Relaxed structures from a DFT study of these cases:
- an O vacancy with added F near the interface of amorphous Al2O3 on bixbyite In2O3(001)
- an O vacancy near the interface of amorphous Al2O3 on bixbyite In2O3(001)

They can include metastable forms and reference structures, such as a clean host or a free molecule. Learned potentials proposed many of the starting structures, and made any amorphous part.

A periodic cell (Al44FIn48O137, charge +1), relaxed in r2SCAN:
230
Lattice="10.1571 0 0 0 10.1571 0 0 0 26.5713" pbc="T T T"
O 6.506 4.015 0.135
O 1.956 4.469 0.214
O 3.892 9.454 0.346
In 2.696 7.75 0.951
In 7.88 2.678 1.131
In 0.106 4.938 1.07
In 7.614 7.738 1.144
In 0.224 9.814 1.072
In 2.714 2.78 1.231
In 5.296 0.555 1.256
In 5.361 5.419 1.266
O 9.324 1.227 2.098
O 1.216 6.422 2.129
O 6.323 9.085 2.134
O 4.204 4.024 2.228
O 4.02 6.781 2.342
O 1.732 9.151 2.409
O 3.666 1.331 2.544
O 8.749 4.129 2.483
O 6.802 6.332 2.529
O 9.084 8.646 2.466
O 6.507 1.731 2.629
O 1.375 3.633 2.668
In 7.835 0.114 3.324
In 2.661 5.241 3.316
In 0.489 7.75 3.643
In 9.979 2.677 3.677
In 5.52 7.759 3.668
In 4.92 2.673 3.763
In 2.659 0.155 3.986
In 7.798 5.225 4.058
O 1.348 1.709 4.829
O 6.44 3.687 4.824
O 9.107 6.815 4.804
O 4.003 8.728 4.756
O 8.739 1.276 4.867
O 3.657 4.143 4.906
O 1.731 6.357 4.88
O 6.789 9.197 4.853
O 6.319 6.444 5.239
O 1.244 9.115 5.203
O 4.09 1.341 5.277
O 9.21 4.036 5.263
In 0.148 0.503 6.214
In 2.679 2.715 6.218
In 7.773 2.707 6.221
In 5.215 4.911 6.234
In 0.153 5.597 6.218
In 2.664 7.789 6.208
In 7.749 7.787 6.204
In 5.221 9.973 6.196
O 6.323 1.378 7.174
O 1.264 4.065 7.205
O 4.09 6.453 7.198
O 9.175 9.132 7.167
O 3.626 9.224 7.542
O 1.704 1.299 7.58
O 9.105 1.742 7.64
O 6.791 4.136 7.557
O 8.726 6.374 7.559
O 1.331 6.835 7.649
O 6.398 8.763 7.62
O 4.012 3.68 7.671
In 7.734 0.189 8.376
In 2.675 5.263 8.424
In 0.486 2.731 8.747
In 4.84 7.817 8.736
In 9.938 7.803 8.748
In 5.559 2.721 8.76
In 2.665 0.192 9.097
In 7.756 5.265 9.085
O 6.386 6.839 9.82
O 6.774 1.299 9.943
O 3.998 1.769 9.931
O 9.104 3.693 9.859
O 1.304 8.786 9.892
O 8.695 9.241 9.906
O 1.707 4.165 9.989
O 3.61 6.409 9.974
O 6.341 4.088 10.303
O 4.066 9.176 10.318
O 1.241 1.411 10.35
O 9.178 6.476 10.351
In 7.663 7.841 11.227
In 0.074 10.063 11.244
In 5.168 0.568 11.313
In 2.674 2.73 11.343
In 7.757 2.74 11.26
In 0.132 4.909 11.289
In 5.215 5.626 11.269
In 2.666 7.848 11.298
O 4.132 4.074 12.224
O 6.23 9.164 12.24
O 9.146 1.407 12.371
O 1.228 6.441 12.403
O 6.397 1.851 12.646
O 8.734 4.147 12.607
O 6.763 6.412 12.587
O 9.001 8.857 12.575
O 1.631 9.242 12.636
O 3.987 6.894 12.711
O 3.609 1.335 12.835
O 1.348 3.688 12.756
In 7.609 0.178 13.432
In 2.735 5.293 13.45
In 0.275 7.839 13.64
In 9.98 2.743 13.875
In 4.901 2.754 13.885
In 5.498 7.773 13.918
In 7.841 5.336 14.087
In 2.563 0.102 14.245
O 8.912 7.014 14.815
O 3.673 4.137 14.882
O 6.966 8.979 14.9
O 4.14 9.061 14.976
O 1.047 1.424 15.073
O 6.706 3.591 15.101
O 8.664 1.147 15.202
O 5.799 1.257 15.24
O 9.302 4.176 15.276
O 6.126 6.165 15.253
O 1.012 8.917 15.361
O 2.369 6.355 15.497
Al 7.25 2.029 15.805
Al 7.998 8.074 15.941
Al 4.78 0.12 16.092
Al 10.083 0.232 16.07
O 3.329 1.133 16.247
Al 6.114 4.783 16.287
Al 3.037 4.894 16.387
O 1.508 3.867 16.468
Al 1.431 7.493 16.454
Al 1.925 2.086 16.708
Al 10.098 4.795 16.676
O 9.136 9.081 16.925
O 0.03 6.539 17.112
O 4.705 4.185 17.151
O 7.578 4.864 17.407
O 7.105 7.571 17.371
O 0.638 1.083 17.525
O 7.369 2.064 17.578
O 5.58 9.872 17.598
O 1.461 8.446 17.977
O 2.562 5.546 18.058
O 2.564 2.782 18.429
O 9.875 4.007 18.368
Al 7.643 6.304 18.437
Al 9.842 8.142 18.377
Al 8.1 3.462 18.466
Al 4.29 3.205 18.568
Al 5.877 8.256 18.565
Al 6.565 0.793 18.714
Al 1.536 4.221 18.842
O 4.131 7.831 18.816
Al 0.843 0.631 19.215
Al 2.633 8.626 19.287
O 5.094 1.799 19.388
O 6.255 6.572 19.423
Al 3.447 6.169 19.54
O 8.954 6.939 19.472
O 6.852 9.385 19.592
O 9.784 9.523 19.605
O 2.526 0.198 19.694
O 7 3.89 19.745
O 4.393 4.516 19.727
O 7.802 1.434 20.063
F 0.291 1.996 20.203
O 2.144 7.306 20.321
O 2.035 4.822 20.445
Al 5.984 5.291 20.64
Al 8.267 9.795 20.68
Al 3.986 0.97 20.782
Al 6.508 2.546 20.929
O 4.365 6.299 21.226
Al 8.606 6.752 21.29
O 3.131 2.403 21.524
Al 3.694 4.161 21.462
Al 9.225 2.206 21.626
O 5.584 1.184 21.736
Al 1.706 6.162 21.705
O 5.476 3.916 21.826
O 7.353 5.642 21.759
O 7.923 8.34 21.803
O 3.771 9.476 21.768
O 9.193 0.484 22.04
O 10.094 6.081 22.011
O 7.752 2.902 22.151
Al 4.041 7.719 22.241
O 0.178 3.342 22.435
Al 1.846 2.797 22.821
O 2.589 4.609 22.826
O 1.503 0.925 22.907
O 2.45 7.331 22.89
Al 6.941 4.198 23.128
Al 2.957 10.136 23.201
Al 0.038 0.031 23.427
Al 9.976 4.903 23.404
Al 6.98 8.273 23.366
Al 5.76 1.164 23.493
O 5.26 7.737 23.522
O 0.136 8.524 23.952
O 6.936 10.003 23.986
O 4.131 0.901 24.118
O 6.179 2.708 24.187
O 8.455 4.626 24.179
O 6.146 5.379 24.184
O 7.984 7.338 24.439
O 0.884 5.832 24.543
O 1.637 3.081 24.587
Al 1.785 7.683 24.572
O 2.5 9.348 24.656
O 9.515 1.024 24.785
Al 4.857 6.342 24.923
Al 2.356 4.801 25.086
O 4.14 4.57 25.341
Al 7.517 5.763 25.281
Al 7.947 0.333 25.392
Al 9.473 7.741 25.404
O 3.172 6.813 25.461
Al 0.473 2.219 25.604
Al 5.291 3.249 25.603
Al 3.245 0.457 25.758
O 6.055 6.721 26.304
O 0.902 8.044 26.321
O 8.635 9.123 26.309
O 4.234 1.987 26.434
O 1.606 1.143 26.544
O 6.958 1.155 26.526
O 8.818 6.316 26.55
O 9.588 3.2 26.565

A periodic cell (Al44FIn48O137, net moment 1 μB), relaxed in r2SCAN:
230
Lattice="10.1571 0 0 0 10.1571 0 0 0 26.5713" pbc="T T T"
O 9.481 3.251 0.006
O 6.412 4.024 0.132
O 1.861 4.417 0.174
O 3.83 9.507 0.321
In 2.658 7.811 0.974
In 7.803 2.688 1.14
In 0.048 4.94 1.127
In 7.587 7.763 1.129
In 0.171 9.839 1.053
In 5.256 0.571 1.248
In 2.671 2.781 1.234
In 5.353 5.454 1.298
O 9.29 1.245 2.073
O 1.197 6.444 2.107
O 6.286 9.099 2.119
O 4.157 4.046 2.206
O 3.995 6.812 2.328
O 9.056 8.659 2.445
O 1.69 9.201 2.393
O 3.629 1.347 2.53
O 8.692 4.128 2.495
O 6.798 6.357 2.528
O 6.468 1.738 2.621
O 1.328 3.658 2.652
In 7.808 0.12 3.326
In 2.642 5.257 3.324
In 0.462 7.768 3.646
In 9.953 2.677 3.688
In 5.509 7.774 3.682
In 4.89 2.691 3.764
In 2.644 0.165 3.998
In 7.777 5.233 4.08
O 1.335 1.718 4.824
O 6.425 3.682 4.825
O 9.095 6.819 4.799
O 3.984 8.737 4.752
O 8.727 1.271 4.861
O 3.64 4.148 4.899
O 1.711 6.37 4.869
O 6.777 9.197 4.853
O 6.307 6.446 5.239
O 1.232 9.116 5.197
O 4.085 1.343 5.269
O 9.198 4.035 5.263
In 0.143 0.5 6.224
In 2.674 2.711 6.23
In 7.764 2.698 6.233
In 5.21 4.906 6.245
In 0.15 5.589 6.226
In 2.661 7.787 6.216
In 7.749 7.786 6.216
In 5.217 9.977 6.212
O 6.328 1.367 7.189
O 1.26 4.053 7.209
O 4.091 6.448 7.197
O 9.181 9.123 7.184
O 3.638 9.21 7.545
O 1.711 1.28 7.581
O 9.107 1.732 7.642
O 6.792 4.131 7.561
O 8.729 6.366 7.556
O 1.336 6.823 7.649
O 6.408 8.757 7.627
O 4.018 3.666 7.673
In 7.752 0.168 8.406
In 2.681 5.248 8.434
In 4.866 7.795 8.748
In 0.498 2.701 8.761
In 5.569 2.709 8.776
In 9.952 7.79 8.761
In 2.68 0.168 9.105
In 7.773 5.249 9.089
O 6.421 6.83 9.846
O 4.022 1.733 9.934
O 9.122 3.667 9.874
O 1.332 8.759 9.901
O 6.796 1.281 9.955
O 1.724 4.127 9.988
O 3.642 6.378 9.973
O 8.724 9.221 9.951
O 6.378 4.064 10.314
O 9.197 6.441 10.339
O 4.098 9.152 10.324
O 1.257 1.366 10.366
In 5.21 0.531 11.32
In 2.693 2.683 11.337
In 7.794 2.709 11.275
In 0.152 4.885 11.286
In 5.26 5.609 11.274
In 2.693 7.819 11.293
In 7.734 7.796 11.276
In 0.125 9.996 11.304
O 4.161 4.032 12.18
O 1.245 6.426 12.342
O 6.288 9.131 12.257
O 9.187 1.367 12.389
O 8.775 4.118 12.65
O 6.815 6.37 12.626
O 6.445 1.815 12.656
O 4.041 6.877 12.698
O 9.1 8.765 12.668
O 1.69 9.181 12.679
O 1.379 3.652 12.754
O 3.655 1.303 12.852
In 7.682 0.128 13.435
In 2.749 5.267 13.361
In 0.416 7.733 13.791
In 4.945 2.748 13.852
In 10.01 2.733 13.892
In 5.54 7.747 13.924
In 7.908 5.322 14.141
In 2.618 0.052 14.257
O 3.811 4.243 14.819
O 8.963 6.97 14.922
O 6.994 8.966 14.921
O 1.112 1.416 15.042
O 4.185 9.019 15.033
O 6.754 3.59 15.101
O 8.716 1.121 15.213
O 5.841 1.252 15.23
O 2.136 6.297 15.244
O 6.17 6.186 15.301
O 9.371 4.153 15.365
O 1.15 8.891 15.467
Al 7.296 2.018 15.782
Al 10.154 0.167 16.038
Al 8.013 8.06 15.968
Al 4.831 0.121 16.093
O 3.393 1.152 16.263
Al 6.092 4.763 16.27
Al 3.079 4.977 16.267
O 1.633 3.9 16.488
Al 1.715 7.378 16.631
Al 1.966 2.094 16.651
Al 0.074 4.79 16.736
O 9.182 9.047 16.927
O 4.68 4.134 17.112
O 0.187 6.524 17.257
O 7.519 4.871 17.435
O 7.132 7.605 17.43
O 0.661 1.092 17.451
O 7.347 2.065 17.563
O 2.898 6.192 17.614
O 5.619 9.896 17.613
O 1.486 8.608 18.071
O 2.544 2.723 18.437
O 9.806 3.886 18.367
Al 9.886 8.045 18.353
Al 4.244 3.205 18.522
Al 8.029 3.458 18.46
Al 7.611 6.296 18.468
Al 5.917 8.31 18.617
Al 6.579 0.833 18.696
Al 0.901 0.414 19.031
O 4.213 7.971 19.005
Al 1.204 3.575 19.245
O 5.114 1.848 19.389
Al 3.373 6.186 19.377
Al 2.691 8.669 19.384
O 6.259 6.625 19.482
O 8.946 6.888 19.499
O 4.325 4.566 19.63
O 6.882 9.476 19.63
O 9.774 9.467 19.592
O 2.557 0.235 19.708
O 6.954 3.931 19.756
F 0.493 1.979 19.951
O 7.891 1.56 20.051
O 1.927 4.869 20.162
O 2.112 7.294 20.277
Al 5.939 5.326 20.643
Al 3.955 0.999 20.748
Al 8.323 9.72 20.673
Al 6.411 2.592 20.912
O 4.28 6.244 21.22
Al 8.601 6.688 21.317
O 3.064 2.462 21.42
Al 3.665 4.233 21.376
Al 9.03 2.172 21.489
Al 1.656 6.148 21.625
O 5.526 1.201 21.713
O 5.399 3.933 21.788
O 7.305 5.622 21.79
O 7.93 8.303 21.797
O 3.725 9.478 21.756
O 9.21 0.484 21.978
O 10.082 6.026 22.038
O 0.088 3.313 22.062
O 7.63 2.851 22.189
Al 3.991 7.702 22.211
O 2.409 4.649 22.595
Al 1.711 2.849 22.655
O 2.399 7.33 22.85
O 1.491 1.013 22.953
Al 6.944 4.204 23.137
Al 2.938 0.024 23.176
Al 6.961 8.265 23.347
Al 0.005 0.107 23.422
Al 5.741 1.197 23.471
Al 10.082 4.8 23.462
O 5.236 7.705 23.481
O 0.112 8.605 23.936
O 6.897 10.006 23.949
O 4.098 0.964 24.084
O 6.14 2.729 24.192
O 8.483 4.615 24.151
O 6.145 5.357 24.212
O 1.16 3.414 24.346
O 7.973 7.335 24.415
Al 1.748 7.743 24.524
O 0.817 6.005 24.582
O 2.519 9.362 24.616
O 9.427 1.095 24.742
Al 4.84 6.342 24.894
O 4.024 4.565 25.167
Al 2.284 5.023 25.173
Al 7.534 5.765 25.265
Al 7.899 0.338 25.373
O 3.127 6.808 25.442
Al 9.479 7.733 25.374
Al 0.35 2.343 25.543
Al 5.211 3.295 25.566
Al 3.209 0.514 25.722
O 6.009 6.732 26.285
O 0.89 8.126 26.311
O 8.606 9.126 26.265
O 1.577 1.282 26.374
O 4.191 2.027 26.411
O 6.913 1.147 26.515
O 8.795 6.33 26.543

A periodic cell (Al44FIn48O137, charge +1), relaxed in r2SCAN:
230
Lattice="10.1571 0 0 0 10.1571 0 0 0 26.5713" pbc="T T T"
O 8.851 6.404 0.048
O 6.475 4.119 0.145
O 1.831 4.377 0.071
O 3.84 9.659 0.301
In 2.724 7.967 1.009
In 7.845 2.73 1.11
In 0.067 4.95 1.115
In 0.175 9.908 1.061
In 5.295 0.664 1.217
In 2.691 2.805 1.175
In 7.605 7.83 1.159
In 5.375 5.52 1.306
O 9.311 1.293 2.082
O 1.236 6.482 2.069
O 6.284 9.162 2.127
O 4.15 4.113 2.178
O 4.018 6.882 2.335
O 1.697 9.27 2.405
O 3.635 1.401 2.515
O 8.712 4.159 2.485
O 6.814 6.407 2.546
O 9.072 8.718 2.477
O 6.486 1.801 2.615
O 1.341 3.688 2.608
In 7.798 0.166 3.329
In 2.649 5.289 3.304
In 0.467 7.782 3.633
In 4.881 2.729 3.744
In 9.97 2.709 3.679
In 5.523 7.814 3.691
In 2.658 0.202 4.002
In 7.772 5.245 4.077
O 1.332 1.735 4.815
O 6.417 3.699 4.818
O 1.702 6.38 4.849
O 9.095 6.827 4.79
O 3.978 8.753 4.754
O 8.732 1.294 4.852
O 3.629 4.16 4.884
O 6.78 9.217 4.86
O 6.297 6.454 5.239
O 1.234 9.129 5.186
O 4.089 1.358 5.259
O 9.186 4.041 5.254
In 0.129 0.494 6.213
In 2.666 2.711 6.225
In 7.75 2.694 6.227
In 5.199 4.906 6.244
In 0.136 5.59 6.218
In 2.646 7.786 6.212
In 7.738 7.781 6.215
In 5.2 9.973 6.219
O 6.319 1.352 7.174
O 1.238 4.039 7.192
O 4.064 6.435 7.184
O 9.169 9.107 7.173
O 6.767 4.109 7.55
O 8.699 6.34 7.545
O 3.62 9.197 7.539
O 1.698 1.264 7.563
O 9.088 1.708 7.625
O 1.31 6.809 7.63
O 6.383 8.735 7.623
O 4.003 3.653 7.661
In 7.737 0.137 8.405
In 2.646 5.222 8.425
In 0.475 2.667 8.753
In 5.535 2.668 8.771
In 9.911 7.75 8.764
In 4.844 7.766 8.753
In 2.634 0.127 9.102
In 7.741 5.205 9.089
O 6.383 6.776 9.846
O 6.752 1.228 9.93
O 3.982 1.684 9.915
O 9.079 3.607 9.854
O 3.609 6.339 9.945
O 1.295 8.714 9.876
O 8.681 9.157 9.942
O 1.688 4.074 9.968
O 1.2 1.306 10.348
O 6.341 4.006 10.297
O 9.152 6.378 10.327
O 4.049 9.104 10.313
In 5.161 0.473 11.319
In 2.635 2.612 11.333
In 7.756 2.631 11.268
In 0.104 4.809 11.282
In 5.205 5.534 11.259
In 7.699 7.715 11.299
In 2.642 7.764 11.282
In 0.077 9.922 11.318
O 4.093 3.962 12.157
O 6.246 9.057 12.222
O 1.206 6.359 12.266
O 9.132 1.282 12.383
O 6.384 1.745 12.623
O 8.733 4.024 12.619
O 6.737 6.254 12.642
O 3.987 6.795 12.658
O 9.059 8.678 12.669
O 1.629 9.102 12.659
O 3.571 1.246 12.84
O 1.326 3.576 12.753
In 2.679 5.207 13.345
In 7.617 0.034 13.452
In 4.88 2.686 13.828
In 0.386 7.603 13.807
In 9.963 2.634 13.909
In 5.475 7.65 13.883
In 7.858 5.168 14.141
In 2.506 10.145 14.259
O 3.895 4.322 14.8
O 8.905 6.82 14.832
O 6.912 8.819 14.887
O 4.077 8.913 14.907
O 5.711 1.136 15.149
O 1.005 1.295 15.068
O 6.618 3.51 15.078
O 8.586 1.056 15.194
O 1.922 6.202 15.151
O 9.299 4.03 15.351
O 6.3 6.232 15.47
O 1.077 8.805 15.459
Al 7.136 1.907 15.797
Al 7.814 7.744 15.904
Al 10.009 0.054 15.982
Al 4.747 10.104 16.01
Al 2.979 4.854 16.222
O 3.313 0.998 16.337
Al 6.006 4.686 16.299
O 1.588 3.728 16.407
Al 1.597 7.307 16.63
Al 0.015 4.639 16.736
Al 1.893 1.957 16.805
O 9.069 8.874 16.78
O 4.556 4.132 17.186
O 0.067 6.42 17.23
O 7.41 4.617 17.429
O 5.697 9.56 17.375
O 0.547 0.892 17.49
O 2.723 6.082 17.467
O 7.068 1.885 17.555
O 7.435 7.309 17.68
O 1.78 8.547 18.062
Al 9.219 7.64 18.2
O 9.765 3.714 18.304
Al 7.99 3.16 18.498
Al 5.988 0.677 18.596
O 2.426 2.75 18.577
Al 6.002 8.147 18.625
Al 4.129 3.315 18.687
O 4.301 7.635 18.684
Al 0.712 9.81 18.685
Al 7.459 5.76 18.804
Al 3.192 6.178 19.179
Al 3.132 8.821 19.313
O 4.206 0.083 19.354
Al 1.073 3.696 19.39
O 9.496 9.023 19.414
O 5.317 2.207 19.498
O 8.916 6.47 19.614
O 6.809 9.549 19.597
O 7.13 4.224 19.799
O 4.147 4.69 19.796
O 6.306 6.7 19.755
O 8.099 1.903 19.869
O 1.645 5.294 19.886
F 1.765 10.099 20.02
O 2.694 7.445 20.509
Al 8.259 9.532 20.615
Al 4.354 1 20.844
Al 6.658 2.726 20.867
O 0.552 2.86 20.919
Al 6.008 5.503 20.994
Al 9.159 2.112 21.257
Al 8.69 6.598 21.383
O 3.341 2.379 21.54
Al 3.919 4.245 21.593
Al 1.724 6.16 21.565
O 5.913 1.225 21.726
O 9.214 0.414 21.786
O 5.638 3.88 21.847
O 4.509 6.064 21.8
O 7.956 8.227 21.812
O 3.841 9.562 21.842
O 7.413 5.657 22.055
O 8.002 2.99 22.17
O 0.013 5.973 22.16
Al 3.935 7.709 22.183
Al 1.712 2.814 22.333
O 2.346 4.564 22.312
O 1.452 1.043 22.858
O 2.401 7.286 22.953
Al 2.979 0.195 23.125
Al 7.145 4.193 23.232
Al 10.138 0.11 23.308
Al 6.993 8.261 23.372
Al 5.859 1.22 23.486
O 5.259 7.788 23.546
Al 10.149 5.018 23.713
O 0.773 3.372 23.88
O 0.131 8.643 23.94
O 6.956 10.001 23.976
O 4.18 1.091 24.051
O 6.314 2.744 24.212
O 8.565 4.704 24.328
O 6.2 5.302 24.324
O 8.009 7.372 24.485
Al 1.791 7.918 24.541
O 2.566 9.507 24.565
O 9.427 1.082 24.661
O 0.916 6.123 24.766
Al 4.942 6.471 24.842
O 4.038 4.709 25.112
Al 7.943 0.36 25.373
Al 0.325 2.405 25.357
Al 2.443 5.369 25.405
Al 7.555 5.815 25.379
Al 9.515 7.809 25.421
Al 5.303 3.46 25.485
O 3.232 6.999 25.571
Al 3.269 0.658 25.658
O 1.637 1.444 26.226
O 6.065 6.807 26.314
O 0.944 8.275 26.326
O 8.645 9.181 26.312
O 4.279 2.17 26.374
O 6.976 1.175 26.528
O 9.53 3.251 26.535

A periodic cell (Al44FIn48O137, charge +1), relaxed in r2SCAN:
230
Lattice="10.1571 0 0 0 10.1571 0 0 0 26.5713" pbc="T T T"
O 8.831 6.38 0.042
O 6.473 4.107 0.121
O 1.814 4.366 0.082
O 3.824 9.636 0.291
In 2.705 7.946 1.008
In 7.824 2.718 1.125
In 0.054 4.949 1.13
In 0.162 9.899 1.052
In 5.274 0.642 1.22
In 2.682 2.796 1.183
In 7.593 7.814 1.155
In 5.366 5.501 1.304
O 9.3 1.282 2.083
O 1.229 6.476 2.075
O 6.275 9.148 2.128
O 4.149 4.095 2.18
O 4.01 6.868 2.335
O 1.688 9.264 2.404
O 3.63 1.39 2.518
O 8.702 4.148 2.499
O 6.805 6.391 2.545
O 9.065 8.705 2.468
O 6.475 1.785 2.618
O 1.337 3.684 2.617
In 7.798 0.156 3.331
In 2.648 5.283 3.311
In 0.467 7.784 3.637
In 9.967 2.702 3.686
In 5.521 7.803 3.694
In 4.883 2.722 3.751
In 2.656 0.196 4.004
In 7.775 5.245 4.085
O 1.337 1.736 4.821
O 6.422 3.694 4.824
O 9.1 6.827 4.794
O 3.983 8.752 4.756
O 8.734 1.289 4.856
O 3.636 4.16 4.888
O 1.708 6.382 4.854
O 6.784 9.211 4.86
O 6.305 6.454 5.245
O 1.238 9.128 5.191
O 4.093 1.355 5.262
O 9.194 4.043 5.262
In 0.141 0.499 6.221
In 2.676 2.713 6.233
In 7.761 2.697 6.235
In 0.148 5.592 6.226
In 2.656 7.788 6.217
In 7.75 7.785 6.222
In 5.212 9.977 6.223
In 5.21 4.905 6.251
O 6.332 1.357 7.182
O 1.255 4.045 7.2
O 4.079 6.439 7.19
O 9.183 9.113 7.182
O 3.635 9.199 7.543
O 1.714 1.267 7.572
O 9.105 1.717 7.632
O 6.787 4.118 7.557
O 8.719 6.349 7.552
O 1.327 6.814 7.639
O 6.4 8.744 7.626
O 4.02 3.657 7.667
In 7.755 0.146 8.413
In 2.669 5.231 8.437
In 0.496 2.675 8.763
In 5.561 2.683 8.783
In 4.864 7.771 8.755
In 9.936 7.761 8.775
In 2.663 0.136 9.109
In 7.767 5.218 9.098
O 6.412 6.796 9.845
O 6.783 1.245 9.94
O 4.013 1.691 9.918
O 9.107 3.62 9.868
O 1.324 8.724 9.893
O 1.713 4.085 9.973
O 3.638 6.348 9.961
O 8.709 9.174 9.953
O 6.374 4.025 10.307
O 9.184 6.393 10.334
O 4.086 9.115 10.317
O 1.236 1.318 10.357
In 5.203 0.481 11.325
In 2.676 2.627 11.334
In 7.788 2.654 11.287
In 0.131 4.824 11.294
In 5.251 5.563 11.28
In 7.721 7.739 11.304
In 2.684 7.778 11.296
In 0.112 9.941 11.329
O 4.14 3.976 12.151
O 1.242 6.368 12.287
O 6.271 9.072 12.266
O 9.161 1.298 12.388
O 6.426 1.756 12.635
O 6.793 6.294 12.632
O 1.361 3.588 12.744
O 8.768 4.052 12.652
O 4.03 6.829 12.69
O 9.092 8.694 12.677
O 1.673 9.111 12.678
O 3.63 1.242 12.831
In 2.736 5.208 13.335
In 7.649 0.041 13.48
In 4.92 2.676 13.843
In 0.401 7.618 13.79
In 10.013 2.643 13.909
In 5.515 7.672 13.959
In 7.865 5.213 14.165
In 2.6 10.141 14.263
O 3.854 4.229 14.796
O 8.944 6.846 14.896
O 1.085 1.288 15.017
O 6.988 8.835 14.953
O 4.163 8.98 15.043
O 6.656 3.531 15.06
O 8.681 1.023 15.202
O 5.833 1.148 15.17
O 2.035 6.189 15.159
O 9.285 3.986 15.394
O 6.173 6.143 15.352
O 1.144 8.766 15.465
Al 7.269 1.973 15.736
Al 10.119 0.023 16.011
Al 7.966 7.868 16.004
Al 4.817 0.077 16.118
Al 3.004 4.857 16.218
O 3.395 1.133 16.328
Al 5.999 4.681 16.285
O 1.587 3.761 16.409
Al 1.646 7.262 16.58
Al 1.916 1.994 16.741
Al 0.012 4.611 16.775
O 9.175 8.881 16.905
O 4.565 4.087 17.167
O 0.146 6.372 17.225
O 0.693 0.858 17.407
O 7.426 4.75 17.418
O 7.231 2.035 17.483
O 2.82 6.118 17.497
O 7.205 7.432 17.56
O 5.655 9.83 17.614
O 1.471 8.427 18.153
Al 9.796 7.79 18.334
O 9.726 3.747 18.376
Al 7.947 3.334 18.506
O 2.354 2.749 18.569
Al 4.073 3.201 18.606
Al 7.49 6.036 18.645
Al 5.992 8.265 18.643
Al 6.529 0.85 18.669
O 4.276 7.83 18.794
Al 0.898 0.068 18.949
Al 3.161 6.035 19.24
O 5.05 1.849 19.34
Al 2.851 8.602 19.315
Al 1.008 3.586 19.5
O 8.955 6.617 19.558
O 9.745 9.137 19.603
O 2.609 0.139 19.655
O 4.169 4.575 19.743
O 6.311 6.744 19.723
O 6.919 9.537 19.663
F 0.178 1.433 19.766
O 7.82 1.86 19.826
O 6.962 4.183 19.767
O 1.676 5.162 19.944
O 2.506 7.334 20.475
Al 4.037 0.989 20.712
Al 8.364 9.436 20.688
Al 6.552 2.688 20.931
Al 5.996 5.443 20.862
Al 9.124 2.069 21.149
O 0.372 3.182 21.194
Al 8.673 6.556 21.359
O 3.191 2.428 21.469
Al 3.858 4.23 21.555
Al 1.693 6.115 21.613
O 4.468 6.092 21.619
O 5.668 1.234 21.659
O 3.809 9.515 21.787
O 9.111 0.425 21.865
O 5.557 3.878 21.859
O 7.97 8.16 21.853
O 7.394 5.583 21.969
O 7.91 2.9 22.123
O 10.143 5.969 22.173
Al 3.955 7.684 22.203
Al 1.644 2.862 22.416
O 2.374 4.596 22.438
O 1.419 1.028 22.832
O 2.403 7.291 22.946
Al 2.937 0.145 23.105
Al 7.107 4.166 23.192
Al 10.095 0.126 23.334
Al 5.779 1.201 23.421
Al 6.976 8.235 23.382
O 5.242 7.74 23.539
Al 10.123 4.994 23.718
O 0.104 8.646 23.944
O 6.9 9.991 23.949
O 4.112 1.078 24.025
O 0.796 3.379 23.986
O 6.264 2.709 24.183
O 8.531 4.662 24.296
O 6.182 5.292 24.289
O 7.985 7.341 24.49
Al 1.763 7.894 24.541
O 2.538 9.482 24.561
O 9.396 1.087 24.695
O 0.893 6.114 24.757
Al 4.922 6.434 24.863
O 4.038 4.693 25.157
Al 7.889 0.358 25.359
Al 0.301 2.393 25.412
Al 2.419 5.333 25.388
Al 7.532 5.771 25.372
Al 9.485 7.8 25.419
Al 5.288 3.419 25.484
O 3.204 6.973 25.561
Al 3.24 0.637 25.652
O 1.607 1.41 26.258
O 6.045 6.782 26.311
O 0.915 8.259 26.328
O 8.603 9.173 26.298
O 4.252 2.142 26.366
O 6.941 1.174 26.528
O 9.501 3.258 26.561
